Relaxed structures from a DFT study of these cases:
- the reaction Hf(OtBu)4 → Hf(OtBu)3* + OtBu* (Hf(OtBu)4 = tetrakis(tert-butoxo)hafnium) on amorphous Al2O3 with 7.2 OH per nm²
- the reaction O-H* + Hf(OtBu)4 → O-Hf(OtBu)3* + tBuOH (Hf(OtBu)4 = tetrakis(tert-butoxo)hafnium) on amorphous Al2O3 with 7.2 OH per nm²
- tetrakis(tert-butoxo)hafnium adsorbed on amorphous Al2O3 with 7.2 OH per nm²

They can include metastable forms and reference structures, such as a clean host or a free molecule. Learned potentials proposed many of the starting structures, and made any amorphous part.

A slab (Al72C16H64HfO126), relaxed in r2SCAN+rVV10 with the first 104 atoms held:
279
Lattice="14.9465 0 0 -0.4733 14.8365 0 0 0 35" pbc="T T F"
H 10.179 3.767 6
H 2.469 11.185 6
H 1.038 0.044 6.198
H 8.275 7.462 6.198
H 3.041 3.541 6.731
H 10.277 10.959 6.731
O 0.355 0.411 6.761
O 10.582 3.503 6.828
O 7.592 7.829 6.761
O 2.872 10.921 6.828
H 12.92 3.476 7.071
H 5.21 10.894 7.071
O 3.419 3.941 7.52
O 10.655 11.36 7.52
H 5.532 0.909 7.611
H 12.769 8.327 7.611
O 12.959 4.206 7.703
H 6.51 6.627 7.696
O 5.249 11.624 7.703
H 13.746 14.045 7.696
O 0.908 3.279 7.923
O 9.609 5.759 7.856
O 8.144 10.697 7.923
O 1.899 13.177 7.856
O 2.869 1.349 8.008
O 5.553 1.782 8.013
O 10.106 8.767 8.008
O 12.79 9.2 8.013
O 9.796 0.95 8.106
Al 0.861 1.464 8.097
Al 9.611 2.621 8.104
O 7.967 3.343 8.13
Al 11.228 4.802 8.081
O 2.086 8.368 8.106
Al 8.097 8.882 8.097
Al 1.901 10.039 8.104
O 0.257 10.761 8.13
Al 3.518 12.22 8.081
O 6.422 5.827 8.281
O 13.659 13.245 8.281
Al 8.092 5.105 8.485
Al 0.382 12.523 8.485
Al 4.02 2.601 8.626
O 11.853 6.381 8.639
Al 11.257 10.019 8.626
O 4.143 13.8 8.639
O 14.058 1.818 8.656
O 6.348 9.236 8.656
Al 2.06 4.405 8.78
Al 10.14 7.227 8.85
Al 9.296 11.824 8.78
Al 2.43 14.646 8.85
Al 14.329 3.702 8.858
Al 6.62 11.12 8.858
O 3.364 5.818 9.201
O 10.6 13.236 9.201
Al 6.812 2.434 9.336
O 10.482 3.667 9.326
Al 14.048 9.853 9.336
O 2.772 11.086 9.326
Al 10.332 0.011 9.432
O 1.192 0.202 9.424
Al 2.622 7.429 9.432
O 8.428 7.62 9.424
O 5.396 3.583 9.509
O 0.506 5.039 9.528
Al 5.085 5.312 9.5
O 12.633 11.001 9.509
O 7.743 12.458 9.528
Al 12.322 12.73 9.5
O 2.82 3.28 9.972
O 10.057 10.698 9.972
Al 12.64 7.015 10.114
Al 4.93 14.433 10.114
O 6.635 0.832 10.174
Al 13.199 1.684 10.16
O 8.344 5.219 10.245
O 13.872 8.251 10.174
Al 5.489 9.102 10.16
O 0.634 12.638 10.245
O 11.574 0.961 10.329
O 3.864 8.38 10.329
O 13.266 3.426 10.36
O 5.556 10.844 10.36
O 3.74 0.205 10.503
O 10.977 7.623 10.503
O 8.234 2.634 10.619
O 0.524 10.052 10.619
Al 7.493 6.852 10.739
O 1.411 7.275 10.674
Al -0.216 14.27 10.739
O 8.648 14.694 10.674
Al 9.451 3.925 10.782
Al 1.741 11.344 10.782
O 5.783 6.028 10.955
O 13.02 13.446 10.955
O 13.334 5.786 11.122
O 5.624 13.205 11.122
Al 0.322 5.853 11.183
Al 7.559 13.271 11.183
O 14.385 0.993 11.252
O 6.675 8.411 11.252
Al 7.978 1.094 11.604
Al 0.268 8.512 11.604
Al 2.661 3.556 11.645
Al 12.507 4.343 11.696
Al 9.89 10.933 11.671
Al 4.807 11.748 11.702
O 10.704 4.458 11.957
O 3 11.882 11.954
Al 2.936 0.415 12.086
Al 11.042 0.9 12.092
Al 10.129 7.805 12.067
Al 3.363 8.341 12.086
O 1.121 4.376 12.194
O 8.602 6.865 12.203
O 8.372 11.835 12.176
O 0.902 14.359 12.216
O 3.999 4.344 12.511
O 9.802 9.441 12.485
O 9.554 1.715 12.552
O 2.808 2.1 12.576
O 0.144 6.926 12.616
O 1.859 9.119 12.556
O 11.209 11.753 12.609
O 7.362 14.353 12.601
O 12.359 1.991 12.714
Al 5.188 5.76 12.69
O 4.68 9.458 12.68
Al 12.43 13.185 12.699
O 6.637 1.704 12.777
O 13.858 9.113 12.756
Al 13.979 1.244 12.896
Al 6.289 8.669 12.901
O 3.727 6.922 13.069
O 10.945 14.325 13.11
O 11.351 7.22 13.177
O 3.658 14.61 13.184
O 6.635 4.778 13.336
O 13.886 12.201 13.313
O 12.697 4.521 13.502
O 6.233 7.08 13.54
O 5.001 11.95 13.513
O 13.467 14.5 13.549
Al 7.817 6.294 13.718
Al 0.116 13.721 13.724
Al 5.413 0.792 13.782
Al 6.635 3.12 13.837
Al 10.834 4.857 13.815
Al 12.628 8.23 13.779
Al 13.901 10.535 13.795
Al 7.956 11.272 13.838
Al 3.141 12.293 13.81
Al 0.679 3.846 13.877
O 14.486 2.508 13.968
O 6.824 9.933 13.972
Al 3.667 3.446 14.06
Al 9.464 2.08 14.289
Al 0.327 6.894 14.32
Al 1.801 9.474 14.296
Al 11.006 11.074 14.257
O 1.41 12.595 14.345
Al 7.551 14.304 14.296
O 9.109 5.177 14.371
O 5.054 2.457 14.501
Al 12.552 2.76 14.477
O 10.796 3.171 14.541
O 12.303 9.916 14.486
Al 4.862 10.208 14.464
O 3.103 10.602 14.537
H 0.993 11.67 14.637
H 8.68 4.266 14.686
O 0.393 10.355 14.74
O 9.455 0.365 14.828
O 8.07 2.955 14.803
O 2.051 3.131 14.795
O 0.102 5.216 14.8
O 9.366 10.632 14.779
O 7.358 12.626 14.772
O 1.332 0.051 14.944
O 3.959 5.091 14.924
Al 3.499 6.985 14.935
O 13.608 7.23 14.902
O 8.589 7.504 14.891
O 1.781 7.757 14.875
O 5.906 14.635 14.908
Al 10.713 14.434 14.973
Al 13.163 5.438 15.075
O 11.405 12.649 15.114
Al 5.469 12.851 15.103
O 4.592 8.517 15.192
O 12.261 1.082 15.328
O 11.393 5.747 15.335
O 3.694 13.17 15.347
Al 8.831 9.103 15.598
Al 1.531 1.65 15.673
Al 9.877 6.55 15.836
O 13.129 3.787 15.922
H 3.982 5.049 15.898
O 5.429 11.201 15.943
Al 2.182 13.954 15.864
H 4.784 8.447 16.137
H 11.661 12.565 16.079
H 12.302 1.175 16.3
H 13.947 3.4 16.308
O 10.337 8.329 16.296
H 6.249 10.829 16.332
O 3.054 0.9 16.357
H 13.105 10.607 16.474
H 14.263 11.958 16.64
O 3.555 6.701 16.704
O 10.266 14.215 16.734
O 0.348 2.227 16.798
O 7.695 9.692 16.776
H 9.404 14.621 16.87
H 10.883 8.598 17.037
H 3.602 1.175 17.091
C 13.768 11.135 17.158
H 7.521 13.097 17.187
H 11.195 3.212 17.268
O 9.176 5.965 17.289
H 2.848 7.036 17.253
O 1.535 13.3 17.313
H -0.044 1.636 17.446
H 9.172 5.031 17.491
H 7.523 9.146 17.545
H 14.54 10.429 17.471
H 1.708 12.391 17.553
H 7.004 14.759 17.579
O 12.082 12.673 17.851
C 7.001 13.719 17.919
H 5.96 13.386 17.993
H 9.864 2.367 18.104
C 10.749 2.998 18.239
H 11.431 10.204 18.241
C 12.993 11.674 18.344
H 13.483 3.34 18.403
O 12.129 1.056 18.58
H 10.434 3.947 18.681
H -0.362 13.041 18.836
Hf 10.959 14.05 18.833
C 12.159 10.564 18.977
H 8.253 11.538 18.952
O 9.029 14.073 19.116
C 11.743 2.305 19.169
H 12.779 9.725 19.303
C 13.979 12.282 19.337
C 7.711 13.603 19.27
C 12.997 3.149 19.358
H -0.293 11.51 19.716
C 7.752 12.142 19.712
H 12.749 4.111 19.813
H 11.603 10.94 19.835
H 6.744 11.746 19.857
H 7.477 0.678 19.983
H 13.7 2.628 20.011
H 13.457 12.73 20.177
C 7.008 14.472 20.31
H 10.193 1.435 20.413
C 11.083 2.062 20.523
H 5.975 14.15 20.458
H 8.3 12.051 20.652
O 11.422 13.615 20.67
H 10.778 3.008 20.976
H 11.78 1.564 21.195
H 7.531 14.416 21.265
H 12.546 11.522 21.92
H 10.78 11.375 21.959
C 11.492 13.415 22.068
H 13.622 13.8 22.152
H 9.348 13.394 22.308
H 13.095 0.398 22.404
C 11.634 11.922 22.363
H 10.544 0.158 22.507
C 12.705 14.168 22.614
C 10.206 13.933 22.711
H 11.672 11.749 23.441
H 12.786 14.036 23.695
H 10.229 13.787 23.793

A slab (Al72C16H64HfO126), relaxed in r2SCAN+rVV10 with the first 104 atoms held:
279
Lattice="14.9465 0 0 -0.4733 14.8365 0 0 0 35" pbc="T T F"
H 10.179 3.767 6
H 2.469 11.185 6
H 1.038 0.044 6.198
H 8.275 7.462 6.198
H 3.041 3.541 6.731
H 10.277 10.959 6.731
O 0.355 0.411 6.761
O 10.582 3.503 6.828
O 7.592 7.829 6.761
O 2.872 10.921 6.828
H 12.92 3.476 7.071
H 5.21 10.894 7.071
O 3.419 3.941 7.52
O 10.655 11.36 7.52
H 5.532 0.909 7.611
H 12.769 8.327 7.611
O 12.959 4.206 7.703
H 6.51 6.627 7.696
O 5.249 11.624 7.703
H 13.746 14.045 7.696
O 0.908 3.279 7.923
O 9.609 5.759 7.856
O 8.144 10.697 7.923
O 1.899 13.177 7.856
O 2.869 1.349 8.008
O 5.553 1.782 8.013
O 10.106 8.767 8.008
O 12.79 9.2 8.013
O 9.796 0.95 8.106
Al 0.861 1.464 8.097
Al 9.611 2.621 8.104
O 7.967 3.343 8.13
Al 11.228 4.802 8.081
O 2.086 8.368 8.106
Al 8.097 8.882 8.097
Al 1.901 10.039 8.104
O 0.257 10.761 8.13
Al 3.518 12.22 8.081
O 6.422 5.827 8.281
O 13.659 13.245 8.281
Al 8.092 5.105 8.485
Al 0.382 12.523 8.485
Al 4.02 2.601 8.626
O 11.853 6.381 8.639
Al 11.257 10.019 8.626
O 4.143 13.8 8.639
O 14.058 1.818 8.656
O 6.348 9.236 8.656
Al 2.06 4.405 8.78
Al 10.14 7.227 8.85
Al 9.296 11.824 8.78
Al 2.43 14.646 8.85
Al 14.329 3.702 8.858
Al 6.62 11.12 8.858
O 3.364 5.818 9.201
O 10.6 13.236 9.201
Al 6.812 2.434 9.336
O 10.482 3.667 9.326
Al 14.048 9.853 9.336
O 2.772 11.086 9.326
Al 10.332 0.011 9.432
O 1.192 0.202 9.424
Al 2.622 7.429 9.432
O 8.428 7.62 9.424
O 5.396 3.583 9.509
O 0.506 5.039 9.528
Al 5.085 5.312 9.5
O 12.633 11.001 9.509
O 7.743 12.458 9.528
Al 12.322 12.73 9.5
O 2.82 3.28 9.972
O 10.057 10.698 9.972
Al 12.64 7.015 10.114
Al 4.93 14.433 10.114
O 6.635 0.832 10.174
Al 13.199 1.684 10.16
O 8.344 5.219 10.245
O 13.872 8.251 10.174
Al 5.489 9.102 10.16
O 0.634 12.638 10.245
O 11.574 0.961 10.329
O 3.864 8.38 10.329
O 13.266 3.426 10.36
O 5.556 10.844 10.36
O 3.74 0.205 10.503
O 10.977 7.623 10.503
O 8.234 2.634 10.619
O 0.524 10.052 10.619
Al 7.493 6.852 10.739
O 1.411 7.275 10.674
Al -0.216 14.27 10.739
O 8.648 14.694 10.674
Al 9.451 3.925 10.782
Al 1.741 11.344 10.782
O 5.783 6.028 10.955
O 13.02 13.446 10.955
O 13.334 5.786 11.122
O 5.624 13.205 11.122
Al 0.322 5.853 11.183
Al 7.559 13.271 11.183
O 14.385 0.993 11.252
O 6.675 8.411 11.252
Al 7.978 1.094 11.604
Al 0.268 8.512 11.604
Al 9.887 10.982 11.647
Al 2.655 3.514 11.652
Al 12.509 4.333 11.696
Al 4.804 11.746 11.701
O 2.998 11.927 11.935
O 10.704 4.459 11.956
Al 2.924 0.365 12.086
Al 11.044 0.922 12.08
Al 10.182 7.841 12.09
Al 3.344 8.343 12.078
O 1.116 4.374 12.17
O 8.627 6.932 12.204
O 8.36 11.812 12.212
O 0.887 14.336 12.227
O 3.982 4.331 12.511
O 11.244 11.764 12.501
O 9.547 1.709 12.564
O 2.797 2.042 12.557
O 0.137 6.924 12.618
O 1.849 9.13 12.563
O 4.664 9.448 12.648
O 10.064 9.532 12.588
O 7.389 14.332 12.62
O 12.361 2.041 12.674
Al 5.178 5.748 12.687
Al 12.41 13.181 12.68
O 6.595 1.647 12.765
O 13.911 9.135 12.802
Al 13.96 1.251 12.893
Al 6.254 8.652 12.899
O 3.714 6.919 13.056
O 10.944 14.338 13.055
O 11.401 7.23 13.173
O 6.643 4.751 13.294
O 13.9 12.215 13.338
O 3.564 14.515 13.299
O 12.697 4.525 13.507
O 6.23 7.057 13.531
O 5.039 11.945 13.476
O 13.437 14.497 13.52
Al 7.818 6.275 13.692
Al 0.074 13.712 13.72
Al 5.379 0.757 13.837
Al 6.634 3.087 13.796
Al 0.662 3.884 13.843
Al 10.823 4.837 13.811
Al 12.666 8.241 13.792
Al 13.917 10.559 13.85
Al 3.279 12.409 13.812
O 6.811 9.917 13.947
Al 7.879 11.309 13.902
O 14.5 2.517 13.963
Al 10.899 10.856 14.043
Al 3.697 3.5 14.09
Al 9.475 2.044 14.309
O 9.098 5.145 14.335
Al 0.334 6.917 14.322
Al 1.817 9.536 14.298
Al 7.529 14.292 14.322
Al 4.868 10.282 14.389
O 1.487 12.704 14.418
O 5.054 2.463 14.475
Al 12.553 2.789 14.463
O 10.791 3.164 14.546
O 12.318 9.911 14.506
O 3.111 10.682 14.482
H 8.667 4.232 14.642
O 2.053 3.205 14.737
H 1.088 11.751 14.702
O 8.063 2.92 14.776
O 0.096 5.234 14.795
O 0.431 10.456 14.79
O 9.281 10.568 14.794
O 9.48 0.324 14.865
O 4.039 5.133 14.914
Al 3.509 7.028 14.919
O 13.619 7.242 14.928
O 8.576 7.454 14.888
O 1.779 7.795 14.872
O 11.189 12.518 14.912
O 7.371 12.649 14.921
Al 10.72 14.4 14.918
O 1.17 0.065 14.991
O 5.913 14.672 14.961
Al 13.156 5.456 15.074
O 4.564 8.56 15.143
O 12.292 1.096 15.185
O 11.38 5.751 15.319
O 3.741 13.172 15.536
Al 1.541 1.705 15.575
Al 8.759 9.054 15.599
Al 5.558 12.952 15.67
Al 2.197 14.068 15.665
Al 9.866 6.53 15.842
O 13.118 3.806 15.935
H 4.124 5.115 15.886
O 5.435 11.112 15.924
H 11.228 12.469 15.884
O 3.136 0.978 16.024
H 12.402 1.035 16.144
H 4.702 8.563 16.1
H 13.947 3.449 16.315
O 10.285 8.311 16.306
H 6.216 10.67 16.32
O 3.583 6.749 16.696
H 2.961 10.414 16.746
O 10.819 14.155 16.707
H 3.746 1.041 16.836
O 0.444 2.295 16.792
O 7.577 9.509 16.786
H 4.277 3.146 16.939
H 8.401 0.021 16.975
H 10.826 8.598 17.041
H 8.19 12.353 17.095
H 2.783 6.862 17.208
H 10.06 14.404 17.234
O 9.187 5.903 17.289
H 0.071 1.695 17.438
H 5.951 2.847 17.405
H 7.293 8.824 17.396
O 1.921 13.578 17.409
H 9.263 4.975 17.504
H 2.213 8.981 17.489
O 5.663 13.309 17.5
C 2.434 10.042 17.623
H 1.489 10.584 17.706
C 4.96 3.098 17.789
H 7.134 0.813 17.909
H 1.135 13.851 17.889
C 7.917 0.057 17.951
H 5.199 9.952 17.959
O 4.504 0.76 18.142
C 7.849 12.415 18.128
H 4.998 4.086 18.254
C 6.848 13.542 18.321
H 2.382 2.438 18.362
H 7.411 11.454 18.4
Hf 3.755 13.562 18.511
H 4.471 8.475 18.635
H 8.666 0.356 18.69
C 4.477 2.046 18.788
C 4.619 9.548 18.786
H 8.721 12.59 18.764
C 3.283 10.282 18.864
O 3.545 11.674 18.922
C 3.048 2.361 19.224
H 6.436 1.867 19.706
H 5.186 9.697 19.709
H 3.007 3.313 19.758
C 6.372 13.538 19.768
H 2.685 1.573 19.884
C 5.401 2.048 20.002
H 2.38 8.728 20.048
H 5.89 12.584 20.008
H 5.692 14.37 19.978
C 2.519 9.81 20.1
H 1.533 10.271 20.153
O 3.195 14.116 20.281
H 5.361 3.02 20.499
H 7.211 13.66 20.455
H 5.09 1.284 20.713
H 1.426 12.248 20.704
H 3.063 10.034 21.018
H 0.664 13.82 21.013
C 1.366 13.08 21.404
H 3.9 11.897 21.496
C 2.743 13.715 21.569
H 2.427 0.848 22.019
C 3.746 12.737 22.171
H 4.705 13.237 22.329
H 0.979 12.711 22.356
C 3.11 0.118 22.455
H 4.086 0.59 22.58
H 3.395 12.36 23.134
H 2.262 14.68 23.443

A slab (Al72C16H64HfO126), relaxed in r2SCAN+rVV10 with the first 104 atoms held:
279
Lattice="14.9465 0 0 -0.4733 14.8365 0 0 0 35" pbc="T T F"
H 10.179 3.767 6
H 2.469 11.185 6
H 1.038 0.044 6.198
H 8.275 7.462 6.198
H 3.041 3.541 6.731
H 10.277 10.959 6.731
O 0.355 0.411 6.761
O 10.582 3.503 6.828
O 7.592 7.829 6.761
O 2.872 10.921 6.828
H 12.92 3.476 7.071
H 5.21 10.894 7.071
O 3.419 3.941 7.52
O 10.655 11.36 7.52
H 5.532 0.909 7.611
H 12.769 8.327 7.611
O 12.959 4.206 7.703
H 6.51 6.627 7.696
O 5.249 11.624 7.703
H 13.746 14.045 7.696
O 0.908 3.279 7.923
O 9.609 5.759 7.856
O 8.144 10.697 7.923
O 1.899 13.177 7.856
O 2.869 1.349 8.008
O 5.553 1.782 8.013
O 10.106 8.767 8.008
O 12.79 9.2 8.013
O 9.796 0.95 8.106
Al 0.861 1.464 8.097
Al 9.611 2.621 8.104
O 7.967 3.343 8.13
Al 11.228 4.802 8.081
O 2.086 8.368 8.106
Al 8.097 8.882 8.097
Al 1.901 10.039 8.104
O 0.257 10.761 8.13
Al 3.518 12.22 8.081
O 6.422 5.827 8.281
O 13.659 13.245 8.281
Al 8.092 5.105 8.485
Al 0.382 12.523 8.485
Al 4.02 2.601 8.626
O 11.853 6.381 8.639
Al 11.257 10.019 8.626
O 4.143 13.8 8.639
O 14.058 1.818 8.656
O 6.348 9.236 8.656
Al 2.06 4.405 8.78
Al 10.14 7.227 8.85
Al 9.296 11.824 8.78
Al 2.43 14.646 8.85
Al 14.329 3.702 8.858
Al 6.62 11.12 8.858
O 3.364 5.818 9.201
O 10.6 13.236 9.201
Al 6.812 2.434 9.336
O 10.482 3.667 9.326
Al 14.048 9.853 9.336
O 2.772 11.086 9.326
Al 10.332 0.011 9.432
O 1.192 0.202 9.424
Al 2.622 7.429 9.432
O 8.428 7.62 9.424
O 5.396 3.583 9.509
O 0.506 5.039 9.528
Al 5.085 5.312 9.5
O 12.633 11.001 9.509
O 7.743 12.458 9.528
Al 12.322 12.73 9.5
O 2.82 3.28 9.972
O 10.057 10.698 9.972
Al 12.64 7.015 10.114
Al 4.93 14.433 10.114
O 6.635 0.832 10.174
Al 13.199 1.684 10.16
O 8.344 5.219 10.245
O 13.872 8.251 10.174
Al 5.489 9.102 10.16
O 0.634 12.638 10.245
O 11.574 0.961 10.329
O 3.864 8.38 10.329
O 13.266 3.426 10.36
O 5.556 10.844 10.36
O 3.74 0.205 10.503
O 10.977 7.623 10.503
O 8.234 2.634 10.619
O 0.524 10.052 10.619
Al 7.493 6.852 10.739
O 1.411 7.275 10.674
Al -0.216 14.27 10.739
O 8.648 14.694 10.674
Al 9.451 3.925 10.782
Al 1.741 11.344 10.782
O 5.783 6.028 10.955
O 13.02 13.446 10.955
O 13.334 5.786 11.122
O 5.624 13.205 11.122
Al 0.322 5.853 11.183
Al 7.559 13.271 11.183
O 14.385 0.993 11.252
O 6.675 8.411 11.252
Al 7.978 1.094 11.604
Al 0.268 8.512 11.604
Al 2.659 3.552 11.641
Al 9.895 10.976 11.639
Al 12.51 4.327 11.702
Al 4.804 11.744 11.703
O 10.709 4.465 11.95
O 2.998 11.882 11.953
Al 2.941 0.409 12.088
Al 11.05 0.927 12.082
Al 10.178 7.833 12.087
Al 3.342 8.339 12.084
O 1.124 4.374 12.193
O 8.621 6.94 12.208
O 8.361 11.794 12.194
O 0.909 14.352 12.213
O 4 4.338 12.498
O 11.239 11.762 12.494
O 9.55 1.703 12.571
O 2.821 2.098 12.577
O 0.147 6.919 12.622
O 1.842 9.121 12.566
O 10.065 9.523 12.573
O 7.384 14.339 12.622
O 12.362 2.055 12.658
Al 5.187 5.746 12.692
O 4.652 9.467 12.661
Al 12.421 13.17 12.686
O 6.631 1.692 12.766
O 13.884 9.116 12.767
Al 13.951 1.244 12.898
Al 6.243 8.658 12.897
O 3.729 6.922 13.068
O 10.965 14.344 13.059
O 11.387 7.193 13.17
O 3.666 14.601 13.183
O 6.637 4.764 13.328
O 13.885 12.191 13.322
O 12.697 4.54 13.517
O 6.239 7.068 13.537
O 4.994 11.953 13.515
O 13.469 14.488 13.532
Al 7.831 6.295 13.712
Al 0.109 13.709 13.711
Al 5.425 0.778 13.782
Al 6.645 3.105 13.835
Al 10.832 4.88 13.811
Al 12.668 8.205 13.773
Al 13.888 10.532 13.827
Al 3.137 12.289 13.809
Al 0.683 3.845 13.875
Al 7.924 11.255 13.877
O 14.485 2.513 13.964
Al 3.671 3.424 14.039
O 6.776 9.927 13.961
Al 10.904 10.841 14.031
Al 9.484 2.058 14.315
O 9.102 5.147 14.298
Al 0.347 6.879 14.327
Al 1.774 9.479 14.309
O 1.407 12.587 14.34
Al 7.582 14.295 14.327
O 5.057 2.442 14.501
Al 12.555 2.807 14.459
O 10.796 3.184 14.54
O 12.301 9.87 14.479
Al 4.851 10.212 14.466
O 3.093 10.593 14.536
H 8.69 4.258 14.633
H 0.986 11.678 14.66
O 8.067 2.906 14.808
O 2.054 3.118 14.787
O 0.109 5.205 14.808
O 0.37 10.356 14.8
O 9.299 10.534 14.783
O 7.352 12.62 14.804
O 1.318 0.039 14.938
O 9.507 0.331 14.88
O 3.967 5.074 14.901
Al 3.507 6.978 14.939
O 13.631 7.224 14.916
O 8.589 7.461 14.924
O 1.793 7.76 14.876
O 11.198 12.505 14.897
Al 10.75 14.4 14.927
O 5.919 14.631 14.922
Al 13.16 5.449 15.095
Al 5.463 12.849 15.103
O 12.317 1.108 15.164
O 4.613 8.514 15.185
O 11.382 5.778 15.342
O 3.683 13.169 15.351
Al 1.528 1.639 15.653
Al 8.76 9.061 15.674
O 13.107 3.806 15.946
H 4.017 5.013 15.872
Al 9.892 6.574 15.915
O 5.411 11.208 15.946
H 11.277 12.42 15.863
Al 2.152 13.926 15.861
H 12.696 0.971 16.041
H 5.104 8.354 16.001
H 6.219 10.798 16.337
O 3.025 0.872 16.369
H 13.911 3.422 16.352
O 10.216 8.317 16.474
O 3.554 6.625 16.684
O 7.524 9.633 16.749
H 12.112 10.611 16.742
O 10.843 14.108 16.691
O 0.331 2.185 16.788
H 3.665 1.184 17.006
O 9.191 5.765 17.266
H 3.154 7.236 17.301
H 12.973 8.386 17.348
H 10.59 8.629 17.334
O 1.456 13.236 17.275
H 10.324 14.679 17.257
H 9.35 4.824 17.352
H 1.698 12.344 17.521
H 8.739 12.76 17.504
H 0.191 1.679 17.589
H 7.517 9.27 17.651
C 12.361 11.022 17.721
H 13.358 11.466 17.657
H 6.874 6.791 17.812
H 11.651 11.811 17.986
H 7.151 12.183 18.038
H 7.494 13.927 17.987
H 5.638 8.022 18.194
C 7.919 12.941 18.201
C 13.247 8.759 18.337
H 14.283 9.101 18.287
C 6.216 7.183 18.59
C 12.327 9.9 18.749
O 10.98 9.38 18.797
H 5.509 6.401 18.869
H 13.18 7.939 19.056
H 10.363 13.703 19.234
O 7.944 8.657 19.346
H 8.514 6.095 19.568
C 8.415 12.873 19.642
H 9.629 0.075 19.724
C 7.033 7.633 19.792
O 8.971 11.585 19.858
C 9.518 13.895 19.897
Hf 9.429 9.742 19.975
C 12.692 10.43 20.13
H 13.709 10.827 20.135
C 7.857 6.48 20.35
H 12.019 11.246 20.416
H 6.498 12.295 20.446
H 5.594 9.102 20.453
H 6.804 14.039 20.506
C 7.262 13.055 20.623
H 7.205 5.675 20.695
C 6.136 8.246 20.861
H 12.623 9.636 20.877
H 9.863 13.826 20.931
H 8.458 6.822 21.198
H 5.408 7.515 21.22
H 7.621 12.959 21.65
H 6.733 8.582 21.711
O 9.821 9.305 21.793
H 11.47 11.054 22.934
H 12.04 8.611 23.052
H 9.789 11.585 23.104
C 10.051 9.443 23.187
H 10.77 7.415 23.351
C 10.531 10.866 23.457
C 11.11 8.424 23.591
H 7.978 9.89 23.597
H 8.383 8.166 23.685
C 8.738 9.173 23.913
H 10.692 11.026 24.524
H 11.314 8.479 24.662
H 8.867 9.258 24.994
